Relaxed surfaces of SbCl5 (P63/mmc)

Miller indices refer to the conventional cell with roughly a = 7.4 Å, c = 7.9 Å. A slab's termination, or an adsorbate's site, needn't be the most stable one. Unless it was free, the lattice is the bulk crystal's, which may come from another functional.

A (10-10) slab (20 Cl and 4 Sb atoms), relaxed in r2SCAN+rVV10:
24
Lattice="7.3388 0 0 0 7.8818 0 0 0 25.0594" pbc="T T F"
Cl 1.704 1.97 7.166
Cl 5.635 1.97 7.166
Cl 0 5.911 8.003
Sb 3.669 1.97 8.376
Cl 3.669 4.324 8.397
Cl 3.669 7.498 8.397
Cl 0 0.388 10.315
Cl 0 3.553 10.315
Sb 0 5.911 10.311
Cl 3.669 1.97 10.683
Cl 1.973 5.911 11.505
Cl 5.366 5.911 11.505
Cl 1.973 1.97 13.554
Cl 5.366 1.97 13.554
Cl 3.669 5.911 14.376
Sb 0 1.97 14.748
Cl 0 4.329 14.744
Cl 0 7.494 14.744
Cl 3.669 0.383 16.662
Cl 3.669 3.557 16.662
Sb 3.669 5.911 16.684
Cl 0 1.97 17.056
Cl 1.704 5.911 17.893
Cl 5.635 5.911 17.893

A (21-30) slab (50 Cl and 10 Sb atoms), relaxed in r2SCAN+rVV10:
60
Lattice="7.8818 0 0 0 19.4166 0 0 0 28.1747" pbc="T T F"
Cl 1.97 13.64 7.301
Cl 5.911 11.979 7.614
Cl 1.97 17.419 8.394
Sb 1.97 15.193 9.007
Cl 4.325 15.192 9.031
Cl 7.498 15.192 9.031
Cl 1.97 1.327 9.423
Cl 5.911 18.784 9.73
Cl 0.384 11.201 9.809
Cl 3.557 11.201 9.809
Sb 5.911 11.191 9.784
Cl 5.911 8.899 10.067
Cl 1.97 5.006 10.881
Cl 1.97 14.567 11.228
Sb 1.97 2.728 11.259
Cl 4.324 2.727 11.277
Cl 7.499 2.727 11.277
Cl 5.911 12.605 11.605
Cl 1.97 8.225 11.929
Cl 0.387 18.073 11.925
Cl 3.554 18.073 11.925
Sb 5.911 18.075 11.927
Cl 5.911 6.312 12.27
Cl 5.911 15.838 12.488
Cl 1.97 11.952 13.321
Cl 1.97 1.868 13.399
Cl 5.911 0.165 13.672
Sb 1.97 9.683 13.719
Cl 4.329 9.673 13.718
Cl 7.494 9.673 13.718
Cl 0.388 5.583 14.457
Cl 3.553 5.583 14.457
Sb 5.911 5.573 14.456
Cl 1.97 15.091 14.503
Cl 5.911 13.388 14.776
Cl 5.911 3.304 14.854
Cl 1.97 18.834 15.686
Cl 1.97 8.944 15.905
Cl 5.911 7.031 16.246
Sb 1.97 16.598 16.248
Cl 4.328 16.6 16.25
Cl 7.495 16.6 16.25
Cl 1.97 2.651 16.57
Cl 5.911 0.689 16.947
Cl 0.383 12.528 16.897
Cl 3.558 12.528 16.897
Sb 5.911 12.528 16.916
Cl 5.911 10.25 17.293
Cl 1.97 6.357 18.108
Sb 1.97 4.065 18.391
Cl 4.325 4.055 18.366
Cl 7.498 4.055 18.366
Cl 1.97 15.889 18.445
Cl 5.911 13.929 18.752
Cl 0.384 0.064 19.144
Cl 3.557 0.064 19.144
Sb 5.911 0.063 19.167
Cl 5.911 17.253 19.781
Cl 1.97 3.277 20.56
Cl 5.911 1.616 20.874

A (11-20) slab (30 Cl and 6 Sb atoms), relaxed in r2SCAN+rVV10:
36
Lattice="7.8818 0 0 0 12.7111 0 0 0 25.6117" pbc="T T F"
Cl 5.911 5.459 7.162
Cl 1.97 7.252 7.162
Cl 5.911 1.991 9.072
Cl 1.97 10.72 9.072
Cl 0.383 4.3 9.181
Cl 3.558 4.3 9.181
Sb 5.911 4.3 9.158
Sb 1.97 8.412 9.158
Cl 4.324 8.411 9.181
Cl 7.499 8.411 9.181
Cl 1.97 0.962 10.784
Cl 5.911 11.749 10.784
Cl 5.911 5.408 11.179
Cl 1.97 7.303 11.179
Sb 1.97 2.075 12.806
Cl 4.329 2.068 12.806
Cl 7.494 2.068 12.806
Cl 1.97 4.379 12.806
Cl 5.911 8.332 12.806
Cl 0.388 10.643 12.806
Cl 3.553 10.643 12.806
Sb 5.911 10.636 12.806
Cl 5.911 5.408 14.433
Cl 1.97 7.303 14.433
Cl 1.97 0.962 14.828
Cl 5.911 11.749 14.828
Cl 0.383 4.3 16.431
Cl 3.558 4.3 16.431
Cl 4.324 8.411 16.431
Cl 7.499 8.411 16.431
Cl 5.911 1.991 16.54
Sb 5.911 4.3 16.454
Sb 1.97 8.412 16.454
Cl 1.97 10.72 16.54
Cl 5.911 5.459 18.45
Cl 1.97 7.252 18.45

A (20-21) slab (40 Cl and 8 Sb atoms), relaxed in r2SCAN+rVV10:
48
Lattice="7.3388 0 0 3.6694 16.9966 0 0 0 26.9067" pbc="T T F"
Cl 7.339 4.949 7.451
Cl 5.635 8.495 7.928
Cl 9.043 8.495 7.928
Cl 7.339 1.795 8.391
Cl 3.669 5.916 8.562
Sb 3.669 8.211 9.102
Sb 7.339 3.873 9.496
Cl 3.669 10.496 9.676
Cl 7.339 11.958 9.702
Cl 3.669 13.693 10.396
Cl 5.652 16.34 10.522
Cl 9.026 16.34 10.522
Cl 1.965 3.318 10.566
Cl 5.374 3.318 10.566
Cl 7.339 5.972 10.575
Cl 3.669 7.677 11.348
Cl 7.339 9.085 11.341
Sb 3.669 15.753 11.544
Sb 7.339 11.369 11.931
Cl 7.339 13.646 12.543
Cl 7.339 0.798 12.723
Cl 5.353 11.076 13.068
Cl 9.325 11.076 13.068
Cl 3.669 2.568 13.358
Cl 3.669 14.609 13.549
Cl 1.986 6.101 13.839
Cl 5.353 6.101 13.839
Cl 7.339 16.379 14.184
Cl 7.339 3.532 14.364
Sb 7.339 5.808 14.975
Sb 3.669 1.424 15.362
Cl 7.339 8.092 15.566
Cl 3.669 9.5 15.558
Cl 7.339 11.206 16.331
Cl 5.374 13.859 16.341
Cl 9.303 13.859 16.341
Cl 1.687 0.837 16.384
Cl 5.652 0.837 16.384
Cl 3.669 3.484 16.51
Cl 7.339 5.219 17.205
Cl 3.669 6.681 17.231
Sb 7.339 13.304 17.411
Sb 3.669 8.966 17.804
Cl 3.669 11.261 18.344
Cl 7.339 15.382 18.516
Cl 5.635 8.682 18.979
Cl 9.043 8.682 18.979
Cl 7.339 12.229 19.456

A (10-11) slab (30 Cl and 6 Sb atoms), relaxed in r2SCAN+rVV10:
36
Lattice="7.3388 0 0 3.6694 10.125 0 0 0 28.5887" pbc="T T F"
Cl 7.339 3.397 7.13
Cl 7.339 0.104 7.512
Cl 3.669 4.443 8.255
Cl 5.649 7.044 8.776
Cl 9.029 7.044 8.776
Sb 7.339 1.971 8.944
Sb 3.669 6.307 9.702
Cl 1.999 1.274 9.859
Cl 5.339 1.274 9.859
Cl 7.339 3.827 10.403
Cl 3.669 8.148 11.178
Cl 3.669 4.879 11.514
Cl 7.339 9.563 12.117
Cl 7.339 6.278 12.399
Cl 7.339 0.505 13.196
Cl 1.993 3.065 13.796
Cl 5.346 3.065 13.796
Sb 7.339 8.098 13.898
Sb 7.339 2.33 14.691
Cl 5.346 7.363 14.793
Cl 9.332 7.363 14.793
Cl 7.339 9.923 15.393
Cl 7.339 4.15 16.189
Cl 7.339 0.865 16.471
Cl 3.669 5.549 17.075
Cl 3.669 2.28 17.411
Cl 7.339 6.601 18.186
Cl 5.339 9.154 18.729
Cl 9.338 9.154 18.729
Sb 3.669 4.121 18.887
Sb 7.339 8.457 19.644
Cl 1.69 3.383 19.813
Cl 5.649 3.383 19.813
Cl 3.669 5.985 20.334
Cl 3.669 0.199 21.077
Cl 7.339 7.031 21.458

A (21-31) slab (50 Cl and 10 Sb atoms), relaxed in r2SCAN+rVV10:
60
Lattice="10.7694 0 0 -1.733 14.8557 0 0 0 28.0217" pbc="T T F"
Cl 4.394 2.697 7.221
Cl 5.907 6.437 8.041
Cl 1.077 14.852 8.363
Cl 2.768 5.901 8.926
Cl 3.216 9.178 8.977
Sb 4.165 1.688 9.281
Cl -0.769 7.631 9.345
Sb 4.49 7.361 9.612
Cl 5.732 0.1 9.874
Cl 5.513 3.342 10.287
Cl 6.217 8.802 10.323
Cl 1.065 11.499 10.32
Cl 2.393 2.348 10.609
Cl 8.375 5.08 10.694
Cl 8.71 10.91 11.251
Sb 9.968 6.654 11.435
Cl -1.642 14.19 11.376
Cl 5.016 12.35 11.663
Cl 4.297 6.553 11.763
Sb -0.336 12.371 11.931
Cl 0.649 4.939 11.967
Cl 0.802 8.21 12.195
Cl 8.542 1.574 12.513
Cl 1.391 13.827 12.633
Cl 8.47 7.414 13.013
Cl 3.243 10.071 13.242
Cl 5.5 1.02 13.654
Cl 5.94 4.308 13.777
Sb 5.034 11.501 13.809
Cl 1.964 2.503 13.966
Cl -0.429 11.478 14.055
Sb 7.271 2.479 14.213
Cl 6.364 9.673 14.245
Cl 6.804 12.96 14.367
Cl 9.061 3.91 14.78
Cl 3.834 6.567 15.008
Cl 0.144 0.154 15.389
Cl 3.762 12.407 15.509
Cl 0.733 5.77 15.827
Sb 1.871 1.61 16.091
Cl 0.886 9.042 16.054
Cl 8.007 7.428 16.259
Cl 7.288 1.631 16.358
Sb 2.336 7.327 16.587
Cl 1.444 14.646 16.645
Cl 3.594 3.07 16.771
Cl 3.93 8.901 17.327
Cl -0.858 11.632 17.412
Cl 0.47 2.482 17.702
Cl 6.088 5.178 17.698
Cl 6.791 10.639 17.735
Cl 6.572 13.881 18.148
Sb 7.814 6.62 18.41
Cl 2.304 6.35 18.677
Sb 8.139 12.292 18.741
Cl 9.089 4.803 19.044
Cl 9.537 8.08 19.096
Cl -1.275 13.984 19.659
Cl 6.398 7.543 19.98
Cl 7.911 11.283 20.801

A (11-21) slab (40 Cl and 8 Sb atoms), relaxed in r2SCAN+rVV10:
48
Lattice="10.7694 0 0 3.268 10.2616 0 0 0 29.5428" pbc="T T F"
Cl 8.522 7.475 7.289
Cl 5.267 7.026 7.859
Cl 12.322 8.051 8.803
Sb 7.103 7.88 9.059
Cl 6.08 9.951 9.126
Cl 10.737 5.309 9.757
Cl 10.882 1.42 10.283
Cl 8.883 8.753 10.339
Cl 3.174 4.807 10.428
Cl 6.845 6.189 10.612
Sb 12.515 6.611 10.596
Cl 7.935 0.57 11.479
Cl 3.507 7.934 11.454
Cl 4.342 1.905 12.014
Sb 9.76 1.843 12.256
Cl 8.421 3.713 12.424
Cl 11.355 6.937 12.563
Cl 5.962 9.442 12.9
Cl 11.604 3.091 13.032
Sb 4.34 0.555 13.888
Cl 6.117 5.651 13.883
Cl 9.95 0.464 14.095
Cl 9.035 9.014 14.056
Cl 3.058 4.673 14.667
Cl 5.978 1.933 14.876
Cl 9.856 6.142 15.448
Cl 3.269 7.854 15.487
Cl 2.92 0.955 15.66
Sb 4.696 6.051 15.655
Cl 8.202 3.515 16.511
Cl 6.342 7.426 16.642
Cl 11.719 9.93 16.98
Cl 11.385 2.893 17.119
Sb 10.046 4.763 17.287
Cl 4.695 4.701 17.528
Cl 11.871 6.036 18.064
Cl 8.798 8.934 18.088
Cl 2.192 0.417 18.931
Sb 10.559 10.256 18.947
Cl 5.863 1.799 19.115
Cl 3.422 8.115 19.203
Cl 8.924 5.185 19.26
Cl 9.069 1.297 19.785
Cl 6.224 6.917 20.417
Sb 5.201 8.987 20.484
Cl 10.752 8.816 20.739
Cl 7.037 9.842 21.684
Cl 3.782 9.393 22.254

A (10-12) slab (40 Cl and 8 Sb atoms), relaxed in r2SCAN+rVV10:
48
Lattice="7.3388 0 0 0 14.9565 0 0 0 29.4527" pbc="T T F"
Cl 3.669 2.527 7.2
Cl 3.669 7.978 8.351
Cl 1.687 4.717 8.692
Cl 5.652 4.717 8.692
Sb 3.669 3.677 9.246
Cl 3.669 11.175 9.186
Cl 3.669 1.661 10.38
Sb 3.669 9.191 10.365
Cl 0 11.657 10.351
Cl 1.682 8.195 10.981
Cl 5.656 8.195 10.981
Cl 0 2.382 11.33
Cl 3.669 4.803 11.321
Cl 1.975 13.89 11.786
Cl 5.363 13.89 11.786
Cl 0 5.547 12.258
Cl 3.669 10.405 12.389
Sb 0 12.857 12.38
Sb 0 3.539 13.391
Cl 0 10.861 13.538
Cl 1.982 2.512 13.964
Cl 5.356 2.512 13.964
Cl 3.669 6.507 14.014
Cl 0 14.031 14.425
Cl 3.669 12.138 15.028
Cl 0 4.706 15.439
Cl 1.687 8.701 15.489
Cl 5.652 8.701 15.489
Cl 3.669 0.351 15.915
Sb 3.669 7.674 16.062
Cl 0 0.808 17.063
Sb 3.669 13.313 17.072
Cl 3.669 5.666 17.195
Cl 1.694 12.28 17.666
Cl 5.645 12.28 17.666
Cl 0 6.41 18.131
Cl 3.669 8.831 18.123
Cl 1.987 3.018 18.472
Cl 5.352 3.018 18.472
Sb 0 2.021 19.088
Cl 0 9.552 19.073
Cl 3.669 14.513 19.101
Sb 0 7.536 20.207
Cl 0 0.038 20.266
Cl 1.983 6.496 20.761
Cl 5.356 6.496 20.761
Cl 0 3.235 21.102
Cl 0 8.686 22.252

A (0001) slab (20 Cl and 4 Sb atoms), relaxed in r2SCAN+rVV10:
24
Lattice="7.3388 0 0 -3.6694 6.3556 0 0 0 30.8192" pbc="T T F"
Cl 0 4.237 7.295
Sb 0 4.237 9.639
Cl 0 1.931 9.661
Cl -1.997 5.39 9.661
Cl 1.997 5.39 9.661
Cl 3.669 2.119 10.948
Cl 0 4.237 12.001
Cl 1.674 0.966 13.313
Cl 5.665 0.966 13.313
Sb 3.669 2.119 13.311
Cl 3.669 4.423 13.313
Cl 0 4.237 15.151
Cl 3.669 2.119 15.669
Cl 0 1.933 17.506
Sb 0 4.237 17.508
Cl -1.996 5.389 17.506
Cl 1.996 5.389 17.506
Cl 3.669 2.119 18.819
Cl 0 4.237 19.871
Cl 1.672 0.966 21.158
Cl 5.666 0.966 21.158
Sb 3.669 2.119 21.18
Cl 3.669 4.424 21.158
Cl 3.669 2.119 23.524
